Relaxed structures from a DFT study of SiClOC(CH3)(CHC(CH3)(O)) adsorbed on Ni/Si-terminated NiSi(111)

They can include metastable forms and reference structures, such as a clean host or a free molecule. Learned potentials proposed many of the starting structures, and made any amorphous part.

A slab (C5ClH7Ni42O2Si49), relaxed in rev-vdW-DF2 with the first 51 atoms held:
106
Lattice="12.2077 0 0 -3.6401 9.4845 0 0 0 25" pbc="T T F"
Si 10.925 0.632 6
Si 5.643 3.794 6
Si 0.36 6.955 6
Ni 10.224 2.833 6.214
Ni 4.942 5.995 6.214
Ni -0.341 9.156 6.214
Si 5.426 0.475 6.349
Si 0.144 3.637 6.349
Si 7.069 6.798 6.349
Si 1.746 1.488 6.425
Si 8.671 4.65 6.425
Si 3.389 7.811 6.425
Ni 3.874 2.291 6.56
Ni -1.409 5.453 6.56
Ni 5.516 8.614 6.56
Si 8.455 1.331 6.774
Si 3.172 4.492 6.774
Si -2.11 7.654 6.774
Ni 6.365 2.25 7.511
Ni 1.083 5.412 7.511
Ni 8.008 8.573 7.511
Ni -0.119 1.743 7.78
Ni 6.806 4.905 7.78
Ni 1.523 8.066 7.78
Si 9.998 2.662 8.517
Si 4.716 5.824 8.517
Si -0.567 8.985 8.517
Ni 2.372 1.702 8.731
Ni 9.297 4.863 8.731
Ni 4.015 8.025 8.731
Si 6.102 0.357 8.942
Si 4.499 2.505 8.866
Si 0.82 3.518 8.942
Si -0.783 5.667 8.866
Si 7.745 6.68 8.942
Si 6.142 8.828 8.866
Ni 8.229 1.16 9.077
Ni 2.947 4.321 9.077
Ni -2.336 7.483 9.077
Si 0.603 0.2 9.291
Si 7.528 3.361 9.291
Si 2.246 6.522 9.291
Ni 10.721 1.119 10.028
Ni 5.438 4.28 10.028
Ni 0.156 7.441 10.028
Ni 4.236 0.612 10.296
Ni -1.046 3.773 10.296
Ni 5.879 6.934 10.296
Si 2.147 1.531 11.033
Si 9.072 4.692 11.033
Si 3.789 7.854 11.033
Ni 6.69 0.577 11.29
Ni 1.436 3.74 11.267
Ni 8.363 6.882 11.287
Si 8.841 1.306 11.424
Si 5.183 2.39 11.436
Si 3.566 4.502 11.402
Si -1.687 7.627 11.432
Si 6.822 8.704 11.412
Si -0.084 5.531 11.517
Ni 7.341 3.162 11.559
Ni 2.038 6.349 11.642
Ni -3.225 9.466 11.566
Si -0.269 2.216 11.727
Si 6.6 5.379 11.75
Si 1.335 8.542 11.786
Ni 9.786 3.058 12.53
Ni 4.462 6.265 12.522
Ni -0.773 9.43 12.52
Ni 3.304 2.599 12.816
Ni 4.934 8.906 12.786
Ni -1.977 5.713 12.877
Ni 5.842 2.577 13.614
Ni 7.448 8.715 13.606
Si 1.281 3.416 13.681
Si 8.179 6.482 13.665
Ni 0.462 5.613 13.81
Ni -0.359 1.728 13.862
Si 7.969 3.551 13.94
Ni 6.328 5.06 13.907
Si -2.648 9.367 13.944
Si 6.76 0.359 13.99
Si 4.354 0.901 14.022
Si 9.67 1.039 13.994
Si 4.192 4.351 13.993
Ni 1.178 8.168 13.967
Si 2.648 6.411 14.149
Si -1.001 7.5 14.053
Si -1.175 3.963 14.238
Si 5.794 7.258 14.194
C 8.809 1.54 15.678
C 8.839 3.109 15.662
O 10.248 3.53 15.667
C 7.469 0.731 15.831
Si 4.159 7.406 15.856
H 5.992 2.253 16.364
H 9.478 1.209 16.497
O 4.177 8.947 16.455
H 5.581 0.595 16.846
C 6.409 1.316 16.754
H 8.521 4.91 16.781
H 7.142 3.8 16.874
C 8.236 3.85 16.85
Cl 4.225 6.248 17.581
H 6.826 1.487 17.759
H 8.638 3.447 17.794

A slab (C5ClH7Ni42O2Si49), relaxed in rev-vdW-DF2 with the first 51 atoms held:
106
Lattice="12.2077 0 0 -3.6401 9.4845 0 0 0 25" pbc="T T F"
Si 10.925 0.632 6
Si 5.643 3.794 6
Si 0.36 6.955 6
Ni 10.224 2.833 6.214
Ni 4.942 5.995 6.214
Ni -0.341 9.156 6.214
Si 5.426 0.475 6.349
Si 0.144 3.637 6.349
Si 7.069 6.798 6.349
Si 1.746 1.488 6.425
Si 8.671 4.65 6.425
Si 3.389 7.811 6.425
Ni 3.874 2.291 6.56
Ni -1.409 5.453 6.56
Ni 5.516 8.614 6.56
Si 8.455 1.331 6.774
Si 3.172 4.492 6.774
Si -2.11 7.654 6.774
Ni 6.365 2.25 7.511
Ni 1.083 5.412 7.511
Ni 8.008 8.573 7.511
Ni -0.119 1.743 7.78
Ni 6.806 4.905 7.78
Ni 1.523 8.066 7.78
Si 9.998 2.662 8.517
Si 4.716 5.824 8.517
Si -0.567 8.985 8.517
Ni 2.372 1.702 8.731
Ni 9.297 4.863 8.731
Ni 4.015 8.025 8.731
Si 6.102 0.357 8.942
Si 4.499 2.505 8.866
Si 0.82 3.518 8.942
Si -0.783 5.667 8.866
Si 7.745 6.68 8.942
Si 6.142 8.828 8.866
Ni 8.229 1.16 9.077
Ni 2.947 4.321 9.077
Ni -2.336 7.483 9.077
Si 0.603 0.2 9.291
Si 7.528 3.361 9.291
Si 2.246 6.522 9.291
Ni 10.721 1.119 10.028
Ni 5.438 4.28 10.028
Ni 0.156 7.441 10.028
Ni 4.236 0.612 10.296
Ni -1.046 3.773 10.296
Ni 5.879 6.934 10.296
Si 2.147 1.531 11.033
Si 9.072 4.692 11.033
Si 3.789 7.854 11.033
Ni 1.443 3.732 11.228
Ni 6.696 0.581 11.264
Ni 8.353 6.888 11.259
Si 8.831 1.376 11.389
Si 3.572 4.477 11.397
Si -1.707 7.657 11.434
Si 6.819 8.718 11.398
Si 5.214 2.389 11.492
Si -0.12 5.526 11.497
Ni 0.376 0.005 11.564
Ni 7.346 3.206 11.625
Ni 2.025 6.353 11.629
Si -0.283 2.224 11.766
Si 6.593 5.38 11.783
Si 1.33 8.549 11.826
Ni 9.824 3.069 12.535
Ni 4.469 6.259 12.513
Ni -0.798 9.45 12.538
Ni 4.932 8.966 12.663
Ni 3.318 2.549 12.824
Ni -2.017 5.718 12.922
Si 1.263 3.356 13.608
Si 8.117 6.686 13.614
Ni 0.428 5.616 13.719
Ni 7.331 8.799 13.656
Ni 5.783 2.541 13.845
Si 6.719 0.375 13.893
Ni -0.482 1.803 13.94
Si 8.489 4.241 13.914
Si -2.713 9.457 13.933
Si 9.538 1.117 14.049
Si 4.225 4.306 13.971
Ni 6.331 5.154 13.973
Si 2.606 6.036 14.016
Ni 1.202 8.174 14.034
Si -1.009 7.545 14.054
Si 4.259 0.886 14.174
Si 5.504 7.407 14.235
Si -1.062 3.994 14.417
O 2.842 7.253 15.182
Si 7.158 3.127 15.502
C 4.14 7.844 15.64
C 3.845 9.347 15.64
C 8.635 0.881 15.849
H 6.728 0.05 16.428
O 8.044 2.056 16.411
H 6.649 9.081 16.506
C 9.733 0.486 16.837
H 10.45 1.315 16.929
H 4.329 6.13 16.942
C 4.368 7.225 17.013
Cl 6.56 4.388 17.072
H 5.351 7.495 17.419
H 3.588 7.561 17.715
H 9.286 0.297 17.826

A slab (C5ClH7Ni42O2Si49), relaxed in rev-vdW-DF2 with the first 51 atoms held:
106
Lattice="12.2077 0 0 -3.6401 9.4845 0 0 0 25" pbc="T T F"
Si 10.925 0.632 6
Si 5.643 3.794 6
Si 0.36 6.955 6
Ni 10.224 2.833 6.214
Ni 4.942 5.995 6.214
Ni -0.341 9.156 6.214
Si 5.426 0.475 6.349
Si 0.144 3.637 6.349
Si 7.069 6.798 6.349
Si 1.746 1.488 6.425
Si 8.671 4.65 6.425
Si 3.389 7.811 6.425
Ni 3.874 2.291 6.56
Ni -1.409 5.453 6.56
Ni 5.516 8.614 6.56
Si 8.455 1.331 6.774
Si 3.172 4.492 6.774
Si -2.11 7.654 6.774
Ni 6.365 2.25 7.511
Ni 1.083 5.412 7.511
Ni 8.008 8.573 7.511
Ni -0.119 1.743 7.78
Ni 6.806 4.905 7.78
Ni 1.523 8.066 7.78
Si 9.998 2.662 8.517
Si 4.716 5.824 8.517
Si -0.567 8.985 8.517
Ni 2.372 1.702 8.731
Ni 9.297 4.863 8.731
Ni 4.015 8.025 8.731
Si 6.102 0.357 8.942
Si 4.499 2.505 8.866
Si 0.82 3.518 8.942
Si -0.783 5.667 8.866
Si 7.745 6.68 8.942
Si 6.142 8.828 8.866
Ni 8.229 1.16 9.077
Ni 2.947 4.321 9.077
Ni -2.336 7.483 9.077
Si 0.603 0.2 9.291
Si 7.528 3.361 9.291
Si 2.246 6.522 9.291
Ni 10.721 1.119 10.028
Ni 5.438 4.28 10.028
Ni 0.156 7.441 10.028
Ni 4.236 0.612 10.296
Ni -1.046 3.773 10.296
Ni 5.879 6.934 10.296
Si 2.147 1.531 11.033
Si 9.072 4.692 11.033
Si 3.789 7.854 11.033
Ni 6.711 0.555 11.229
Ni 1.45 3.722 11.229
Ni 8.338 6.885 11.239
Si 8.857 1.371 11.396
Si 3.581 4.533 11.412
Si -1.717 7.658 11.411
Si 5.146 2.378 11.486
Si -0.123 5.525 11.503
Ni 2.016 6.323 11.543
Si 6.8 8.719 11.45
Ni 0.379 0.021 11.582
Ni 7.292 3.149 11.578
Si -0.313 2.236 11.8
Si 1.305 8.533 11.762
Si 6.602 5.369 11.852
Ni 9.791 3.157 12.516
Ni -0.844 9.454 12.547
Ni 4.448 6.278 12.708
Ni 4.887 9.009 12.812
Ni 3.29 2.679 12.873
Ni -2.024 5.784 12.858
Si 6.476 0.246 13.597
Si 1.278 3.508 13.643
Si 8.173 6.729 13.608
Ni 5.773 2.554 13.747
Ni 0.419 5.731 13.734
Ni 7.34 8.937 13.662
Si 2.501 6.559 13.849
Si 7.899 3.272 13.909
Si 0.909 0.1 13.972
Si 9.477 1.304 14.039
Ni -0.511 1.912 13.991
Si -1.145 7.568 14.043
Ni 1.039 8.248 13.95
Si 4.237 4.391 14.143
Ni 6.505 5.138 14.119
Si 3.998 0.932 14.248
Si 5.737 7.436 14.204
Si -1.097 4.096 14.261
Si 5.167 2.022 15.861
O 5.472 7.419 15.889
C 4.359 4.55 16.128
C 5.783 5.073 16.316
C 6.226 6.372 16.371
H 8.065 7.486 16.428
H 3.286 6.389 16.561
O 4.37 3.218 16.69
H 2.309 4.897 16.712
H 6.451 4.352 16.796
C 3.303 5.337 16.88
C 7.485 6.79 17.057
Cl 6.344 1.02 17.241
H 8.106 5.929 17.334
H 3.526 5.307 17.96
H 7.209 7.345 17.97
